Relaxed structures from a DFT study of the reaction PH2C(CH3)3(g) → PHC(CH3)3* + H* (dissociative adsorption) at the two atoms of one dimer (bare Si and bare Si) on otherwise Cl-covered Si(001)-2×1

They can include metastable forms and reference structures, such as a clean host or a free molecule. Learned potentials proposed many of the starting structures, and made any amorphous part.

A slab (C4Cl14H43PSi112), relaxed in r2SCAN+rVV10 with the first 64 atoms held:
174
Lattice="15.3748 0 0 0 15.3748 0 0 0 27.5" pbc="T T F"
H 1.922 0.789 6
H 5.766 0.789 6
H 9.609 0.789 6
H 13.453 0.789 6
H 1.922 3.055 6
H 5.766 3.055 6
H 9.609 3.055 6
H 13.453 3.055 6
H 1.922 4.633 6
H 5.766 4.633 6
H 9.609 4.633 6
H 13.453 4.633 6
H 1.922 6.899 6
H 5.766 6.899 6
H 9.609 6.899 6
H 13.453 6.899 6
H 1.922 8.476 6
H 5.766 8.476 6
H 9.609 8.476 6
H 13.453 8.476 6
H 1.922 10.742 6
H 5.766 10.742 6
H 9.609 10.742 6
H 13.453 10.742 6
H 1.922 12.32 6
H 5.766 12.32 6
H 9.609 12.32 6
H 13.453 12.32 6
H 1.922 14.586 6
H 5.766 14.586 6
H 9.609 14.586 6
H 13.453 14.586 6
Si 1.922 1.922 6.968
Si 5.766 1.922 6.968
Si 9.609 1.922 6.968
Si 13.453 1.922 6.968
Si 1.922 5.766 6.968
Si 5.766 5.766 6.968
Si 9.609 5.766 6.968
Si 13.453 5.766 6.968
Si 1.922 9.609 6.968
Si 5.766 9.609 6.968
Si 9.609 9.609 6.968
Si 13.453 9.609 6.968
Si 1.922 13.453 6.968
Si 5.766 13.453 6.968
Si 9.609 13.453 6.968
Si 13.453 13.453 6.968
Si 0 1.922 8.327
Si 3.844 1.922 8.327
Si 7.687 1.922 8.327
Si 11.531 1.922 8.327
Si 0 5.766 8.327
Si 3.844 5.766 8.327
Si 7.687 5.766 8.327
Si 11.531 5.766 8.327
Si 0 9.609 8.327
Si 3.844 9.609 8.327
Si 7.687 9.609 8.327
Si 11.531 9.609 8.327
Si 0 13.453 8.327
Si 3.844 13.453 8.327
Si 7.687 13.453 8.327
Si 11.531 13.453 8.327
Si 3.874 0 9.682
Si 7.66 0 9.682
Si 11.567 0 9.679
Si 15.345 0 9.684
Si 3.877 3.846 9.687
Si 7.658 3.843 9.682
Si 11.561 3.843 9.683
Si 15.338 3.845 9.687
Si 3.875 7.687 9.685
Si 7.664 7.687 9.684
Si 11.562 7.687 9.686
Si 15.338 7.687 9.685
Si 3.877 11.529 9.687
Si 7.658 11.532 9.682
Si 11.561 11.532 9.683
Si 15.338 11.53 9.687
Si 1.923 0 10.964
Si 9.617 0 10.957
Si 1.921 3.844 10.962
Si 9.608 3.845 10.959
Si 1.919 7.687 10.96
Si 9.611 7.687 10.97
Si 1.921 11.531 10.963
Si 9.608 11.529 10.959
Si 5.765 0 11.113
Si 13.454 0 11.119
Si 5.771 3.85 11.122
Si 13.446 3.853 11.127
Si 5.77 7.687 11.116
Si 13.451 7.687 11.126
Si 5.771 11.524 11.123
Si 13.446 11.522 11.126
Si 1.923 1.923 12.286
Si 9.621 1.92 12.274
Si 1.916 5.767 12.285
Si 9.64 5.76 12.286
Si 1.916 9.608 12.285
Si 9.639 9.614 12.286
Si 1.923 13.452 12.287
Si 9.621 13.454 12.274
Si 5.766 1.922 12.509
Si 13.451 1.924 12.512
Si 5.783 5.777 12.525
Si 13.416 5.772 12.533
Si 5.782 9.598 12.525
Si 13.417 9.603 12.532
Si 5.766 13.453 12.509
Si 13.451 13.451 12.512
Si 7.787 1.915 13.744
Si 7.787 13.459 13.744
Si 0.091 1.922 13.765
Si 3.755 1.922 13.767
Si 11.441 1.932 13.769
Si 0.077 5.765 13.758
Si 3.754 5.766 13.761
Si 7.812 5.784 13.767
Si 11.413 5.87 13.812
Si 11.413 9.507 13.81
Si 0.077 9.609 13.758
Si 3.754 9.609 13.761
Si 7.812 9.59 13.768
Si 11.441 13.444 13.769
Si 0.091 13.452 13.765
Si 3.755 13.453 13.767
Si 8.419 3.838 14.935
Si 8.633 7.687 14.93
Si 8.419 11.536 14.935
Si 0.712 0 14.977
Si 3.131 0 14.978
Si 8.408 0 14.967
Si 10.825 0.001 14.973
Si 0.708 3.848 14.974
Si 3.127 3.846 14.972
Si 10.84 3.882 14.954
Si 0.694 7.687 14.969
Si 3.111 7.687 14.96
Si 0.708 11.527 14.974
Si 3.127 11.528 14.972
Si 10.841 11.494 14.953
Si 11.031 7.69 15.309
Cl 0.011 0 16.915
Cl 3.833 0.001 16.917
Cl 7.695 -0.001 16.904
Cl 11.518 -0.001 16.916
Cl 0.013 3.844 16.915
Cl 7.634 3.786 16.865
Cl 3.831 3.861 16.917
Cl 11.501 3.854 16.918
Cl 3.804 7.688 16.923
Cl 15.366 7.687 16.909
Cl 0.013 11.53 16.915
Cl 3.83 11.515 16.917
Cl 11.5 11.517 16.918
Cl 7.639 11.584 16.866
P 7.561 7.676 16.985
H 6.677 6.585 17.069
H 6.681 8.769 17.087
H 10.135 6.432 17.84
H 10.074 8.996 17.872
H 8.826 5.502 18.593
C 9.394 6.43 18.642
C 8.497 7.666 18.586
C 9.34 8.938 18.677
H 8.73 9.84 18.662
H 9.936 6.448 19.591
H 6.83 6.723 19.643
H 9.889 8.913 19.622
C 7.441 7.626 19.695
H 6.784 8.498 19.665
H 7.956 7.628 20.659

A slab (C4Cl14H43PSi112), relaxed in r2SCAN+rVV10 with the first 64 atoms held:
174
Lattice="15.3748 0 0 0 15.3748 0 0 0 27.5" pbc="T T F"
H 1.922 0.789 6
H 5.766 0.789 6
H 9.609 0.789 6
H 13.453 0.789 6
H 1.922 3.055 6
H 5.766 3.055 6
H 9.609 3.055 6
H 13.453 3.055 6
H 1.922 4.633 6
H 5.766 4.633 6
H 9.609 4.633 6
H 13.453 4.633 6
H 1.922 6.899 6
H 5.766 6.899 6
H 9.609 6.899 6
H 13.453 6.899 6
H 1.922 8.476 6
H 5.766 8.476 6
H 9.609 8.476 6
H 13.453 8.476 6
H 1.922 10.742 6
H 5.766 10.742 6
H 9.609 10.742 6
H 13.453 10.742 6
H 1.922 12.32 6
H 5.766 12.32 6
H 9.609 12.32 6
H 13.453 12.32 6
H 1.922 14.586 6
H 5.766 14.586 6
H 9.609 14.586 6
H 13.453 14.586 6
Si 1.922 1.922 6.968
Si 5.766 1.922 6.968
Si 9.609 1.922 6.968
Si 13.453 1.922 6.968
Si 1.922 5.766 6.968
Si 5.766 5.766 6.968
Si 9.609 5.766 6.968
Si 13.453 5.766 6.968
Si 1.922 9.609 6.968
Si 5.766 9.609 6.968
Si 9.609 9.609 6.968
Si 13.453 9.609 6.968
Si 1.922 13.453 6.968
Si 5.766 13.453 6.968
Si 9.609 13.453 6.968
Si 13.453 13.453 6.968
Si 0 1.922 8.327
Si 3.844 1.922 8.327
Si 7.687 1.922 8.327
Si 11.531 1.922 8.327
Si 0 5.766 8.327
Si 3.844 5.766 8.327
Si 7.687 5.766 8.327
Si 11.531 5.766 8.327
Si 0 9.609 8.327
Si 3.844 9.609 8.327
Si 7.687 9.609 8.327
Si 11.531 9.609 8.327
Si 0 13.453 8.327
Si 3.844 13.453 8.327
Si 7.687 13.453 8.327
Si 11.531 13.453 8.327
Si 3.874 0 9.679
Si 7.662 0 9.681
Si 11.574 0 9.674
Si 15.347 0.001 9.683
Si 3.876 3.846 9.685
Si 7.659 3.842 9.681
Si 11.564 3.844 9.682
Si 15.338 3.845 9.687
Si 3.875 7.688 9.687
Si 7.663 7.688 9.686
Si 11.555 7.688 9.692
Si 15.335 7.687 9.684
Si 3.876 11.528 9.687
Si 7.658 11.532 9.682
Si 11.558 11.529 9.686
Si 15.337 11.53 9.686
Si 9.625 0 10.946
Si 1.925 0 10.964
Si 1.92 3.844 10.96
Si 9.611 3.846 10.957
Si 1.917 7.688 10.958
Si 9.602 7.69 10.984
Si 1.919 11.531 10.961
Si 9.604 11.52 10.967
Si 5.765 -0.001 11.107
Si 13.458 0.002 11.118
Si 5.771 3.85 11.118
Si 13.447 3.854 11.128
Si 5.771 7.69 11.12
Si 13.449 7.687 11.127
Si 5.772 11.524 11.122
Si 13.446 11.521 11.127
Si 1.926 1.923 12.286
Si 9.634 1.918 12.264
Si 1.913 5.766 12.281
Si 9.636 5.754 12.293
Si 1.911 9.609 12.282
Si 9.619 9.613 12.316
Si 1.926 13.451 12.287
Si 9.631 13.457 12.263
Si 5.764 1.921 12.5
Si 13.453 1.925 12.513
Si 5.782 5.774 12.523
Si 13.415 5.771 12.535
Si 5.78 9.602 12.532
Si 13.416 9.603 12.533
Si 5.767 13.454 12.504
Si 13.456 13.453 12.51
Si 7.792 1.907 13.716
Si 7.796 13.469 13.723
Si 0.094 1.922 13.763
Si 3.758 1.922 13.767
Si 11.445 1.934 13.774
Si 0.078 5.766 13.758
Si 3.752 5.764 13.753
Si 7.805 5.777 13.774
Si 11.412 5.872 13.815
Si 11.416 9.508 13.815
Si 0.077 9.609 13.761
Si 3.749 9.61 13.754
Si 7.787 9.612 13.818
Si 11.447 13.45 13.763
Si 0.094 13.452 13.765
Si 3.758 13.453 13.767
Si 8.412 3.812 14.928
Si 8.63 7.697 14.924
Si 10.855 11.5 14.948
Si 8.436 11.573 14.943
Si 0.714 0 14.976
Si 3.133 0 14.978
Si 8.408 0.003 14.956
Si 10.825 0.002 14.971
Si 0.709 3.848 14.972
Si 3.129 3.848 14.971
Si 10.831 3.885 14.954
Si 0.7 7.686 14.971
Si 3.117 7.686 14.951
Si 0.712 11.527 14.976
Si 3.131 11.527 14.972
Si 11.022 7.692 15.311
Cl 0.012 0 16.914
Cl 3.832 0.001 16.918
Cl 7.68 0.003 16.886
Cl 11.511 0.003 16.917
Cl 7.641 3.621 16.857
Cl 0.009 3.842 16.912
Cl 3.836 3.868 16.914
Cl 11.444 3.892 16.936
Cl 0.007 7.685 16.914
Cl 3.848 7.686 16.898
Cl 0.022 11.531 16.919
Cl 3.85 11.51 16.911
Cl 11.522 11.528 16.91
Cl 7.716 11.755 16.881
P 7.899 7.141 17.037
H 6.61 6.569 17.054
H 8.715 6.024 17.281
H 9.271 9.693 17.795
H 6.551 9.573 17.854
H 10.172 8.338 18.483
C 8.005 8.111 18.611
C 9.278 8.954 18.595
C 6.739 8.962 18.737
H 5.863 8.337 18.916
H 9.35 9.495 19.543
H 6.856 9.638 19.587
H 7.193 6.411 19.731
H 8.966 6.475 19.699
C 8.058 7.078 19.743
H 8.051 7.614 20.696

A slab (C4Cl14H43PSi112), relaxed in r2SCAN+rVV10 with the first 64 atoms held:
174
Lattice="15.3748 0 0 0 15.3748 0 0 0 27.5" pbc="T T F"
H 1.922 0.789 6
H 5.766 0.789 6
H 9.609 0.789 6
H 13.453 0.789 6
H 1.922 3.055 6
H 5.766 3.055 6
H 9.609 3.055 6
H 13.453 3.055 6
H 1.922 4.633 6
H 5.766 4.633 6
H 9.609 4.633 6
H 13.453 4.633 6
H 1.922 6.899 6
H 5.766 6.899 6
H 9.609 6.899 6
H 13.453 6.899 6
H 1.922 8.476 6
H 5.766 8.476 6
H 9.609 8.476 6
H 13.453 8.476 6
H 1.922 10.742 6
H 5.766 10.742 6
H 9.609 10.742 6
H 13.453 10.742 6
H 1.922 12.32 6
H 5.766 12.32 6
H 9.609 12.32 6
H 13.453 12.32 6
H 1.922 14.586 6
H 5.766 14.586 6
H 9.609 14.586 6
H 13.453 14.586 6
Si 1.922 1.922 6.968
Si 5.766 1.922 6.968
Si 9.609 1.922 6.968
Si 13.453 1.922 6.968
Si 1.922 5.766 6.968
Si 5.766 5.766 6.968
Si 9.609 5.766 6.968
Si 13.453 5.766 6.968
Si 1.922 9.609 6.968
Si 5.766 9.609 6.968
Si 9.609 9.609 6.968
Si 13.453 9.609 6.968
Si 1.922 13.453 6.968
Si 5.766 13.453 6.968
Si 9.609 13.453 6.968
Si 13.453 13.453 6.968
Si 0 1.922 8.327
Si 3.844 1.922 8.327
Si 7.687 1.922 8.327
Si 11.531 1.922 8.327
Si 0 5.766 8.327
Si 3.844 5.766 8.327
Si 7.687 5.766 8.327
Si 11.531 5.766 8.327
Si 0 9.609 8.327
Si 3.844 9.609 8.327
Si 7.687 9.609 8.327
Si 11.531 9.609 8.327
Si 0 13.453 8.327
Si 3.844 13.453 8.327
Si 7.687 13.453 8.327
Si 11.531 13.453 8.327
Si 3.878 0 9.683
Si 7.662 0 9.683
Si 11.57 0 9.678
Si 15.35 0 9.682
Si 3.88 3.846 9.688
Si 7.654 3.843 9.684
Si 11.554 3.843 9.682
Si 15.34 3.844 9.683
Si 3.878 7.687 9.69
Si 7.659 7.687 9.686
Si 11.554 7.687 9.688
Si 15.341 7.687 9.681
Si 3.88 11.528 9.688
Si 7.654 11.532 9.684
Si 11.554 11.532 9.682
Si 15.34 11.531 9.683
Si 1.927 0 10.964
Si 9.621 0 10.956
Si 1.923 3.843 10.958
Si 9.602 3.849 10.965
Si 1.92 7.687 10.96
Si 9.601 7.687 10.978
Si 1.923 11.533 10.958
Si 9.602 11.526 10.965
Si 5.77 0 11.117
Si 13.46 0 11.112
Si 13.444 3.844 11.112
Si 5.772 3.856 11.133
Si 5.773 7.687 11.13
Si 13.452 7.687 11.112
Si 5.772 11.518 11.133
Si 13.444 11.531 11.112
Si 1.927 1.923 12.285
Si 9.627 1.92 12.275
Si 1.915 5.763 12.28
Si 9.617 5.763 12.3
Si 1.915 9.612 12.28
Si 9.617 9.612 12.3
Si 1.927 13.452 12.285
Si 9.627 13.454 12.275
Si 5.771 1.923 12.514
Si 13.459 1.921 12.505
Si 5.781 5.781 12.55
Si 13.416 5.762 12.503
Si 5.781 9.594 12.55
Si 13.416 9.613 12.502
Si 5.772 13.451 12.514
Si 13.458 13.454 12.505
Si 7.796 1.913 13.748
Si 0.062 5.75 13.733
Si 0.062 9.625 13.733
Si 7.796 13.461 13.748
Si 0.095 1.922 13.762
Si 3.757 1.923 13.768
Si 11.454 1.926 13.765
Si 3.741 5.772 13.772
Si 7.805 5.777 13.821
Si 11.424 5.862 13.782
Si 11.424 9.513 13.781
Si 3.74 9.602 13.772
Si 7.805 9.597 13.821
Si 11.454 13.449 13.765
Si 0.095 13.453 13.762
Si 3.757 13.452 13.768
Si 8.458 3.82 14.947
Si 10.87 3.884 14.937
Si 0.628 7.687 14.923
Si 8.656 7.687 14.947
Si 10.871 11.491 14.936
Si 8.459 11.554 14.947
Si 0.714 0 14.974
Si 3.132 0 14.978
Si 8.416 0 14.97
Si 10.833 0 14.975
Si 0.706 3.849 14.972
Si 3.125 3.846 14.974
Si 3.032 7.688 14.953
Si 0.705 11.526 14.972
Si 3.125 11.528 14.973
Si 11.071 7.688 15.258
Cl 15.255 7.687 16.846
Cl 0.011 0 16.913
Cl 3.831 0.001 16.918
Cl 7.696 -0.001 16.904
Cl 11.526 0 16.918
Cl 7.809 3.73 16.916
Cl 0.011 3.85 16.913
Cl 3.849 3.856 16.912
Cl 11.522 3.904 16.904
Cl 0.012 11.524 16.913
Cl 3.85 11.521 16.912
Cl 11.524 11.471 16.903
Cl 7.811 11.64 16.917
Cl 3.521 7.69 16.964
P 8.479 7.687 17.276
H 5.895 6.291 17.404
H 5.902 9.09 17.406
H 9.293 6.597 17.64
H 9.29 8.779 17.639
C 6.296 6.418 18.409
C 6.298 8.956 18.413
C 7.133 7.687 18.559
H 6.877 5.533 18.661
H 6.879 9.84 18.673
H 5.447 6.475 19.095
H 5.446 8.897 19.094
C 7.851 7.684 19.914
H 8.466 6.793 20.049
H 8.475 8.568 20.048
H 7.092 7.688 20.701
